Relaxed crystal structures

Ba6SnNb4O18 (R-3m), relaxed in r2SCAN+rVV10:
{"group": "R-3m", "cell": {"a": 5.796, "c": 42.39}, "sites": [["Ba", "6c", 0, 0, 0.0862], ["Ba", "6c", 0, 0, 0.1865], ["Ba", "6c", 0, 0, 0.3615], ["Sn", "3a", 0, 0, 0], ["Nb", "6c", 0, 0, 0.2761], ["Nb", "6c", 0, 0, 0.4495], ["O", "18h", 0.1635, 0.8365, 0.6944], ["O", "18h", 0.164, 0.836, 0.2519], ["O", "18h", 0.1641, 0.8359, 0.531]]}

KNaNdNbO5 (P4/nmm), relaxed in r2SCAN+rVV10:
{"group": "P4/nmm", "origin": 2, "cell": {"a": 5.717, "c": 8.191}, "sites": [["K", "2a", 0.75, 0.25, 0], ["Na", "2c", 0.25, 0.25, 0.242], ["Nd", "2b", 0.75, 0.25, 0.5], ["Nb", "2c", 0.25, 0.25, 0.7449], ["O", "2c", 0.25, 0.25, 0.9688], ["O", "8j", 0.0193, 0.0193, 0.6733]]}

CoTaO4 (I41md), no spin, relaxed in r2SCAN+rVV10:
{"group": "I4_1md", "cell": {"a": 6.462, "c": 5.837}, "sites": [["Co", "4a", 0, 0, 0], ["Ta", "4a", 0, 0, 0.5123], ["O", "8b", 0, 0.2946, -0.0014], ["O", "8b", 0, 0.3062, 0.4896]]}

CoTaO4 (C2/m), no spin, relaxed in r2SCAN+rVV10:
{"group": "C2/m", "cell": {"a": 12.03, "b": 3.797, "c": 6.412, "beta": 107.72}, "sites": [["Co", "4i", 0.2046, 0, 0.3272], ["Ta", "4i", 0.1058, 0, 0.7343], ["O", "4i", 0.0579, 0, 0.3659], ["O", "4i", 0.1438, 0, 0.0275], ["O", "4i", 0.2638, 0, 0.6405], ["O", "4i", 0.3593, 0, 0.302]]}
